Relaxed structures from a DFT study of gaseous PtBr2(CO)2; name: dibromodicarbonylplatinum

They can include metastable forms and fragments. An ion may have rearranged or come apart. Learned potentials proposed many of the starting structures.

The neutral form of PtBr2(CO)2 (2 Br, 2 C, 2 O and 1 Pt atoms, singlet), relaxed in ωB97X-D3(BJ):
7
pbc="F F F"
Pt 0.009 0.008 0.435
Br -1.256 1.192 2.117
Br 1.355 -1.106 2.102
C -1.108 0.942 -0.799
O -1.774 1.503 -1.513
C 1.069 -0.976 -0.811
O 1.705 -1.563 -1.531

The cation of PtBr2(CO)2 (2 Br, 2 C, 2 O and 1 Pt atoms, charge +1, doublet), relaxed in ωB97X-D3(BJ):
7
pbc="F F F"
Pt 0.019 0.012 0.399
Br -0.907 1.003 2.398
Br 1.131 -0.867 2.355
C -1.084 0.927 -0.895
O -1.734 1.469 -1.625
C 0.997 -0.979 -0.938
O 1.578 -1.564 -1.694

The anion of PtBr2(CO)2 (2 Br, 2 C, 2 O and 1 Pt atoms, charge -1, doublet), relaxed in ωB97X-D3(BJ):
7
pbc="F F F"
Pt 0.009 -0.034 -0.007
Br -1.018 -0.557 -2.313
Br 1.377 -0.968 1.969
C 1.52 0.895 -0.763
O 2.446 1.362 -1.235
C -1.673 -0.244 0.91
O -2.66 -0.456 1.438
